Relaxed structures from a DFT study of Al(NMe2)3 adsorbed on Ru(0001), with a full layer of H in fcc hollows

They can include metastable forms and reference structures, such as a clean host or a free molecule. Learned potentials proposed many of the starting structures, and made any amorphous part.

A slab (AlC6H34N3Ru64), relaxed in r2SCAN+rVV10 with the first 32 atoms held:
108
Lattice="10.788 0 0 -5.394 9.3427 0 0 0 31" pbc="T T F"
Ru 0 1.557 5
Ru 2.697 1.557 5
Ru 5.394 1.557 5
Ru 8.091 1.557 5
Ru -1.349 3.893 5
Ru 1.349 3.893 5
Ru 4.045 3.893 5
Ru 6.743 3.893 5
Ru -2.697 6.229 5
Ru 0 6.229 5
Ru 2.697 6.229 5
Ru 5.394 6.229 5
Ru -4.045 8.564 5
Ru -1.349 8.564 5
Ru 1.349 8.564 5
Ru 4.045 8.564 5
Ru 1.349 0.779 7.126
Ru 4.045 0.779 7.126
Ru 6.743 0.779 7.126
Ru 9.44 0.779 7.126
Ru 0 3.114 7.126
Ru 2.697 3.114 7.126
Ru 5.394 3.114 7.126
Ru 8.091 3.114 7.126
Ru -1.349 5.45 7.126
Ru 1.349 5.45 7.126
Ru 4.045 5.45 7.126
Ru 6.743 5.45 7.126
Ru -2.697 7.786 7.126
Ru 0 7.786 7.126
Ru 2.697 7.786 7.126
Ru 5.394 7.786 7.126
Ru 0.02 1.554 9.239
Ru 5.382 1.553 9.242
Ru 8.095 1.552 9.211
Ru -1.337 3.884 9.229
Ru 1.353 3.879 9.222
Ru 4.051 3.88 9.223
Ru 6.741 3.884 9.225
Ru -2.693 6.235 9.211
Ru 0.005 6.225 9.214
Ru 2.701 6.217 9.22
Ru 5.399 6.224 9.216
Ru 1.352 8.56 9.223
Ru 4.051 8.559 9.223
Ru 2.701 1.548 9.284
Ru -4.038 8.574 9.262
Ru -1.347 8.576 9.264
Ru 6.758 0.769 11.307
Ru 9.427 0.772 11.307
Ru -0.007 3.113 11.321
Ru 5.419 3.12 11.32
Ru 8.097 3.108 11.306
Ru -1.353 5.451 11.316
Ru 1.341 5.468 11.307
Ru 4.063 5.467 11.313
Ru 6.75 5.454 11.318
Ru -2.691 7.737 11.32
Ru 0.025 7.756 11.321
Ru 2.701 7.776 11.327
Ru 5.381 7.75 11.323
Ru 1.295 0.772 11.49
Ru 4.101 0.779 11.472
Ru 2.703 3.085 11.462
H 6.77 2.329 12.328
H 9.421 2.332 12.329
H -0.035 4.688 12.346
H 2.712 4.68 12.305
H -2.694 9.244 12.266
H 5.255 9.248 12.318
H 0.126 9.256 12.323
H -2.689 4.657 12.354
H 5.436 4.687 12.353
H -1.325 6.993 12.358
H 1.371 6.994 12.376
H 4.037 6.99 12.378
H 6.735 6.989 12.359
H 2.702 9.332 12.356
H 3.997 2.885 12.532
H 1.428 2.931 12.555
Al 2.698 1.979 13.848
N 1.15 0.886 13.924
N 4.254 0.914 13.99
H 0.017 2.682 14.136
H -3.602 8.215 14.106
H -1.748 8.231 14.135
H 6.338 1.222 14.229
H 9.861 1.186 14.242
H 5.378 2.713 14.171
H 2.053 4.94 14.244
H -0.043 8.511 14.438
H 5.482 8.475 14.434
C 0.033 1.652 14.495
C 5.385 1.681 14.521
C -4.305 8.909 14.552
C -1.049 8.926 14.585
N 2.658 3.176 15.207
C 2.193 4.538 15.248
H 0.13 1.678 15.587
H 5.337 1.698 15.617
H -4.097 8.989 15.628
H -1.235 8.971 15.667
H 1.228 4.628 15.779
H 2.906 5.195 15.771
H 3.128 1.593 16.514
C 2.826 2.645 16.541
H 1.894 2.701 17.13
H 3.594 3.192 17.111

A slab (AlC6H34N3Ru64), relaxed in r2SCAN+rVV10 with the first 32 atoms held:
108
Lattice="10.788 0 0 -5.394 9.3427 0 0 0 31" pbc="T T F"
Ru 0 1.557 5
Ru 2.697 1.557 5
Ru 5.394 1.557 5
Ru 8.091 1.557 5
Ru -1.349 3.893 5
Ru 1.349 3.893 5
Ru 4.045 3.893 5
Ru 6.743 3.893 5
Ru -2.697 6.229 5
Ru 0 6.229 5
Ru 2.697 6.229 5
Ru 5.394 6.229 5
Ru -4.045 8.564 5
Ru -1.349 8.564 5
Ru 1.349 8.564 5
Ru 4.045 8.564 5
Ru 1.349 0.779 7.126
Ru 4.045 0.779 7.126
Ru 6.743 0.779 7.126
Ru 9.44 0.779 7.126
Ru 0 3.114 7.126
Ru 2.697 3.114 7.126
Ru 5.394 3.114 7.126
Ru 8.091 3.114 7.126
Ru -1.349 5.45 7.126
Ru 1.349 5.45 7.126
Ru 4.045 5.45 7.126
Ru 6.743 5.45 7.126
Ru -2.697 7.786 7.126
Ru 0 7.786 7.126
Ru 2.697 7.786 7.126
Ru 5.394 7.786 7.126
Ru 0.008 1.552 9.236
Ru 2.701 1.554 9.234
Ru 5.399 1.553 9.227
Ru 8.097 1.555 9.227
Ru -1.344 3.89 9.23
Ru 1.353 3.889 9.232
Ru 4.051 3.89 9.23
Ru 6.747 3.89 9.227
Ru -2.693 6.227 9.234
Ru 0.005 6.226 9.232
Ru 2.703 6.226 9.231
Ru 5.399 6.229 9.235
Ru -4.041 8.562 9.236
Ru -1.346 8.56 9.236
Ru 1.354 8.562 9.23
Ru 4.052 8.561 9.234
Ru 4.055 0.78 11.332
Ru 6.752 0.777 11.333
Ru 9.443 0.773 11.333
Ru 0.01 3.113 11.333
Ru 2.704 3.11 11.34
Ru 5.403 3.107 11.333
Ru 8.096 3.11 11.333
Ru -1.341 5.445 11.338
Ru 1.356 5.447 11.337
Ru 4.049 5.446 11.334
Ru 6.754 5.442 11.332
Ru 0.009 7.777 11.332
Ru 2.705 7.781 11.339
Ru 1.359 0.775 11.352
Ru -2.689 7.779 11.352
Ru 5.4 7.782 11.353
H 5.417 0.008 12.345
H 9.431 2.335 12.347
H 5.408 4.647 12.346
H -0.002 0.007 12.372
H 1.37 2.332 12.366
H 4.058 2.334 12.376
H 6.753 2.33 12.375
H -2.684 4.661 12.376
H 0.01 4.675 12.374
H 2.699 4.662 12.375
H -1.344 6.991 12.366
H 1.367 6.997 12.375
H 4.048 7.011 12.367
H 6.746 6.988 12.372
H -2.671 9.34 12.372
H 2.702 9.336 12.377
H 0.066 2.613 14.265
H 4.463 5.726 14.258
H -0.423 7.968 14.257
H 4.135 0.17 14.371
H 9.938 1.115 14.388
H 6.219 5.677 14.375
H 2.485 2.598 14.738
H -1.648 5.886 14.749
H 3.27 7.82 14.774
C -0.085 1.714 14.884
C 5.32 6.037 14.877
Al -4.022 8.55 14.864
C -1.122 8.554 14.873
N 1.15 0.981 15.048
N -2.375 7.855 15.047
N 5.341 7.471 15.055
C 2.194 1.874 15.516
C -2.126 6.506 15.524
C 4.052 7.927 15.542
H 3.085 1.326 15.822
H 5.224 5.514 15.841
H -3.047 6.014 15.835
H -0.625 8.733 15.839
H -0.482 2.055 15.853
H 4.086 8.97 15.852
H 1.846 2.452 16.384
H -1.45 6.522 16.39
H 3.737 7.333 16.411

A slab (AlC6H34N3Ru64), relaxed in r2SCAN+rVV10 with the first 32 atoms held:
108
Lattice="10.788 0 0 -5.394 9.3427 0 0 0 31" pbc="T T F"
Ru 0 1.557 5
Ru 2.697 1.557 5
Ru 5.394 1.557 5
Ru 8.091 1.557 5
Ru -1.349 3.893 5
Ru 1.349 3.893 5
Ru 4.045 3.893 5
Ru 6.743 3.893 5
Ru -2.697 6.229 5
Ru 0 6.229 5
Ru 2.697 6.229 5
Ru 5.394 6.229 5
Ru -4.045 8.564 5
Ru -1.349 8.564 5
Ru 1.349 8.564 5
Ru 4.045 8.564 5
Ru 1.349 0.779 7.126
Ru 4.045 0.779 7.126
Ru 6.743 0.779 7.126
Ru 9.44 0.779 7.126
Ru 0 3.114 7.126
Ru 2.697 3.114 7.126
Ru 5.394 3.114 7.126
Ru 8.091 3.114 7.126
Ru -1.349 5.45 7.126
Ru 1.349 5.45 7.126
Ru 4.045 5.45 7.126
Ru 6.743 5.45 7.126
Ru -2.697 7.786 7.126
Ru 0 7.786 7.126
Ru 2.697 7.786 7.126
Ru 5.394 7.786 7.126
Ru 0.007 1.554 9.238
Ru 2.703 1.553 9.233
Ru 5.397 1.553 9.238
Ru 8.096 1.556 9.229
Ru -1.344 3.889 9.229
Ru 1.352 3.889 9.229
Ru 4.051 3.89 9.231
Ru 6.748 3.89 9.229
Ru -2.693 6.229 9.238
Ru 0.005 6.226 9.23
Ru 2.702 6.226 9.229
Ru 5.401 6.225 9.229
Ru -4.039 8.564 9.233
Ru -1.346 8.561 9.233
Ru 1.353 8.563 9.229
Ru 4.05 8.562 9.231
Ru 6.754 0.772 11.341
Ru 9.441 0.778 11.333
Ru 0.008 3.115 11.341
Ru 2.698 3.114 11.329
Ru 5.407 3.115 11.333
Ru 8.099 3.11 11.336
Ru -1.34 5.438 11.332
Ru 1.355 5.444 11.335
Ru 4.054 5.446 11.336
Ru 6.745 5.444 11.342
Ru 0.014 7.785 11.328
Ru 2.703 7.783 11.335
Ru 5.401 7.773 11.328
Ru 1.361 0.776 11.352
Ru 4.052 0.77 11.352
Ru -2.694 7.785 11.353
H 0.01 -0.001 12.32
H 4.055 2.327 12.32
H -1.344 7.003 12.32
H -1.335 2.335 12.376
H 1.35 2.34 12.375
H 6.754 2.324 12.375
H -2.693 4.667 12.373
H 0.019 4.666 12.378
H 2.711 4.673 12.37
H 5.399 4.674 12.379
H 1.362 6.994 12.37
H 4.046 7.002 12.37
H 6.747 6.991 12.376
H -2.688 9.337 12.412
H 0.021 9.34 12.375
H 2.701 9.329 12.378
H 9.839 0.388 14.304
H 4.879 2.955 14.293
H -1.197 5.961 14.297
H 3.119 2.913 14.361
H -0.352 7.505 14.359
H 5.359 8.226 14.352
H 7.17 5.883 14.74
H 6.162 0.904 14.755
H 0.193 2.518 14.77
Al -2.684 9.327 14.763
C 4.022 2.58 14.875
C -1.092 6.892 14.875
C 5.2 9.169 14.876
N 1.029 0.584 15.011
N 4.07 1.142 15.007
N -2.362 7.571 15.005
C 5.372 0.738 15.506
C 0.73 1.911 15.517
C -3.365 6.644 15.496
H 1.634 2.444 15.805
H 6.508 7.158 15.784
H -0.008 9.031 15.791
H 4.066 3.072 15.86
H -0.687 6.613 15.861
H 4.756 8.949 15.861
H 5.642 1.327 16.394
H 0.086 1.847 16.405
H -2.992 6.109 16.381

A slab (AlC6H34N3Ru64), relaxed in rev-vdW-DF2 with the first 32 atoms held:
108
Lattice="10.8452 0 0 -5.4226 9.3922 0 0 0 31.1643" pbc="T T F"
Ru 0 1.565 5.027
Ru 2.711 1.565 5.027
Ru 5.423 1.565 5.027
Ru 8.134 1.565 5.027
Ru -1.356 3.914 5.027
Ru 1.356 3.914 5.027
Ru 4.066 3.914 5.027
Ru 6.779 3.914 5.027
Ru -2.711 6.262 5.027
Ru 0 6.262 5.027
Ru 2.711 6.262 5.027
Ru 5.423 6.262 5.027
Ru -4.066 8.609 5.027
Ru -1.356 8.609 5.027
Ru 1.356 8.609 5.027
Ru 4.066 8.609 5.027
Ru 1.356 0.783 7.164
Ru 4.066 0.783 7.164
Ru 6.779 0.783 7.164
Ru 9.49 0.783 7.164
Ru 0 3.131 7.164
Ru 2.711 3.131 7.164
Ru 5.423 3.131 7.164
Ru 8.134 3.131 7.164
Ru -1.356 5.479 7.164
Ru 1.356 5.479 7.164
Ru 4.066 5.479 7.164
Ru 6.779 5.479 7.164
Ru -2.711 7.827 7.164
Ru 0 7.827 7.164
Ru 2.711 7.827 7.164
Ru 5.423 7.827 7.164
Ru 0.019 1.561 9.287
Ru 2.715 1.558 9.331
Ru 5.412 1.561 9.289
Ru 8.138 1.561 9.26
Ru -1.345 3.906 9.277
Ru 1.361 3.9 9.273
Ru 4.071 3.901 9.273
Ru 6.778 3.906 9.273
Ru -2.707 6.266 9.26
Ru 0.004 6.258 9.264
Ru 2.716 6.25 9.269
Ru 5.428 6.258 9.265
Ru -4.06 8.62 9.31
Ru -1.353 8.621 9.311
Ru 1.36 8.605 9.271
Ru 4.072 8.604 9.271
Ru 6.792 0.772 11.367
Ru 9.48 0.775 11.367
Ru -0.007 3.129 11.38
Ru 5.447 3.135 11.379
Ru 8.14 3.125 11.367
Ru -1.36 5.479 11.376
Ru 1.35 5.495 11.368
Ru 4.082 5.495 11.372
Ru 6.786 5.481 11.378
Ru -2.705 7.785 11.38
Ru 0.024 7.8 11.381
Ru 2.715 7.817 11.386
Ru 5.409 7.795 11.384
Ru 1.306 0.774 11.534
Ru 4.118 0.781 11.514
Ru 2.718 3.098 11.521
H 6.802 2.339 12.399
H 9.474 2.341 12.399
H -2.704 4.683 12.425
H -0.032 4.712 12.415
H 2.725 4.705 12.377
H 5.462 4.71 12.422
H -1.333 7.034 12.426
H 1.376 7.031 12.444
H 4.059 7.029 12.446
H 6.771 7.03 12.426
H -2.707 9.293 12.35
H 0.121 9.311 12.4
H 5.288 9.301 12.395
H 2.715 9.384 12.423
H 1.419 2.934 12.62
H 4.031 2.894 12.601
Al 2.715 1.976 13.927
N 1.152 0.888 14.036
N 4.282 0.915 14.103
H 0.017 2.694 14.228
H -3.623 8.257 14.196
H -1.756 8.273 14.228
H 6.377 1.228 14.319
H 9.907 1.189 14.325
H 5.404 2.727 14.266
H 2.176 4.983 14.302
H -0.037 8.55 14.531
H 5.503 8.514 14.52
C 0.027 1.657 14.592
C 5.418 1.688 14.622
C -4.335 8.951 14.649
C -1.048 8.968 14.686
N 2.678 3.191 15.293
C 2.303 4.584 15.317
H 0.107 1.685 15.695
H 5.384 1.709 15.728
H -4.134 9.017 15.736
H 3.069 5.207 15.827
H -1.232 9.001 15.778
H 1.346 4.745 15.863
H 3.072 1.586 16.615
C 2.821 2.659 16.632
H 1.886 2.769 17.226
H 3.622 3.177 17.203

A slab (AlC6H34N3Ru64), relaxed in vdW-DF2 with the first 32 atoms held:
108
Lattice="11.1785 0 0 -5.5893 9.6809 0 0 0 32.1222" pbc="T T F"
Ru 0 1.613 5.181
Ru 2.795 1.613 5.181
Ru 5.589 1.613 5.181
Ru 8.384 1.613 5.181
Ru -1.398 4.034 5.181
Ru 1.398 4.034 5.181
Ru 4.191 4.034 5.181
Ru 6.987 4.034 5.181
Ru -2.795 6.455 5.181
Ru 0 6.455 5.181
Ru 2.795 6.455 5.181
Ru 5.589 6.455 5.181
Ru -4.191 8.874 5.181
Ru -1.398 8.874 5.181
Ru 1.398 8.874 5.181
Ru 4.191 8.874 5.181
Ru 1.398 0.807 7.384
Ru 4.191 0.807 7.384
Ru 6.987 0.807 7.384
Ru 9.782 0.807 7.384
Ru 0 3.227 7.384
Ru 2.795 3.227 7.384
Ru 5.589 3.227 7.384
Ru 8.384 3.227 7.384
Ru -1.398 5.647 7.384
Ru 1.398 5.647 7.384
Ru 4.191 5.647 7.384
Ru 6.987 5.647 7.384
Ru -2.795 8.068 7.384
Ru 0 8.068 7.384
Ru 2.795 8.068 7.384
Ru 5.589 8.068 7.384
Ru 0.006 1.61 9.566
Ru 2.8 1.611 9.565
Ru 5.594 1.61 9.566
Ru 8.39 1.611 9.566
Ru -1.392 4.031 9.564
Ru 1.404 4.03 9.566
Ru 4.197 4.031 9.565
Ru 6.993 4.03 9.564
Ru -2.789 6.451 9.564
Ru 0.005 6.451 9.566
Ru 2.8 6.451 9.566
Ru 5.595 6.451 9.566
Ru -4.186 8.873 9.567
Ru -1.392 8.871 9.566
Ru 1.403 8.871 9.566
Ru 4.197 8.871 9.566
Ru 1.403 0.805 11.749
Ru 4.197 0.801 11.749
Ru 6.994 0.801 11.744
Ru 0.004 3.222 11.743
Ru 2.804 3.223 11.749
Ru 5.596 3.227 11.742
Ru 8.392 3.225 11.747
Ru -1.392 5.644 11.747
Ru 1.405 5.645 11.744
Ru 4.199 5.643 11.75
Ru 6.994 5.642 11.747
Ru -2.785 8.062 11.742
Ru 0.006 8.064 11.75
Ru 2.801 8.064 11.749
Ru 5.593 8.064 11.745
Ru 9.788 0.804 11.75
H 0.006 0.004 12.767
H -1.392 2.415 12.776
H 1.404 2.421 12.767
H 4.2 2.415 12.767
H 6.997 2.424 12.756
H -2.788 4.837 12.774
H -0.002 4.837 12.757
H 2.808 4.835 12.766
H 5.595 4.838 12.775
H -4.182 7.25 12.756
H -1.388 7.257 12.776
H 1.403 7.261 12.773
H 4.195 7.254 12.773
H -2.792 9.677 12.767
H 0 9.672 12.766
H 2.805 9.677 12.773
H 6.349 1.09 14.888
H 1.499 4.921 14.892
H 6.202 8.483 14.888
H 5.494 2.619 15.1
H 0.602 3.417 15.109
H -3.225 8.463 15.103
H 10.482 0.789 15.616
C 5.722 1.668 15.582
C 1.314 4.09 15.587
H 3.88 5.051 15.613
H -0.312 8.646 15.619
C -4.164 8.74 15.582
Al 2.819 1.606 15.849
N 1.398 0.491 15.916
N 4.495 0.931 15.918
N 2.566 3.395 15.919
C 0.065 0.884 16.405
C 3.578 4.349 16.405
C -0.771 9.261 16.409
H 6.329 1.868 16.478
H 0.842 4.517 16.486
H -4.294 8.115 16.48
H 0.064 1.915 16.759
H 4.468 3.832 16.762
H -1.663 8.748 16.766
H 10.93 0.242 17.241
H 3.181 4.946 17.238
H -0.056 9.311 17.243

A slab (H16Ru64), relaxed in vdW-DF2 with the first 32 atoms held:
80
Lattice="11.1785 0 0 -5.5893 9.6809 0 0 0 32.1222" pbc="T T F"
Ru 0 1.613 5.181
Ru 2.795 1.613 5.181
Ru 5.589 1.613 5.181
Ru 8.384 1.613 5.181
Ru -1.398 4.034 5.181
Ru 1.398 4.034 5.181
Ru 4.191 4.034 5.181
Ru 6.987 4.034 5.181
Ru -2.795 6.455 5.181
Ru 0 6.455 5.181
Ru 2.795 6.455 5.181
Ru 5.589 6.455 5.181
Ru -4.191 8.874 5.181
Ru -1.398 8.874 5.181
Ru 1.398 8.874 5.181
Ru 4.191 8.874 5.181
Ru 1.398 0.807 7.384
Ru 4.191 0.807 7.384
Ru 6.987 0.807 7.384
Ru 9.782 0.807 7.384
Ru 0 3.227 7.384
Ru 2.795 3.227 7.384
Ru 5.589 3.227 7.384
Ru 8.384 3.227 7.384
Ru -1.398 5.647 7.384
Ru 1.398 5.647 7.384
Ru 4.191 5.647 7.384
Ru 6.987 5.647 7.384
Ru -2.795 8.068 7.384
Ru 0 8.068 7.384
Ru 2.795 8.068 7.384
Ru 5.589 8.068 7.384
Ru 0.006 1.61 9.566
Ru 2.8 1.611 9.566
Ru 5.595 1.61 9.566
Ru 8.39 1.61 9.566
Ru -1.392 4.031 9.566
Ru 1.403 4.031 9.566
Ru 4.197 4.03 9.566
Ru 6.992 4.031 9.566
Ru -2.789 6.451 9.566
Ru 0.006 6.451 9.566
Ru 2.8 6.451 9.566
Ru 5.595 6.451 9.566
Ru -4.186 8.871 9.566
Ru -1.392 8.871 9.566
Ru 1.403 8.872 9.566
Ru 4.198 8.871 9.566
Ru 1.404 0.804 11.748
Ru 4.198 0.803 11.748
Ru 6.994 0.802 11.745
Ru 9.788 0.803 11.748
Ru 0.006 3.222 11.746
Ru 2.802 3.223 11.748
Ru 5.595 3.225 11.746
Ru 8.391 3.224 11.748
Ru -1.392 5.644 11.748
Ru 1.404 5.645 11.745
Ru 4.198 5.643 11.748
Ru 6.993 5.643 11.748
Ru -2.786 8.064 11.746
Ru 0.006 8.064 11.748
Ru 2.801 8.064 11.747
Ru 5.595 8.063 11.745
H 0.006 0 12.768
H -1.392 2.414 12.773
H 1.404 2.418 12.769
H 4.198 2.416 12.769
H 6.995 2.42 12.763
H -2.788 4.837 12.772
H 0.002 4.838 12.763
H 2.804 4.836 12.768
H 5.594 4.839 12.773
H -4.185 7.254 12.763
H -1.388 7.257 12.773
H 1.403 7.261 12.769
H 4.196 7.255 12.77
H -2.79 9.678 12.768
H 0.003 9.675 12.768
H 2.804 9.676 12.77
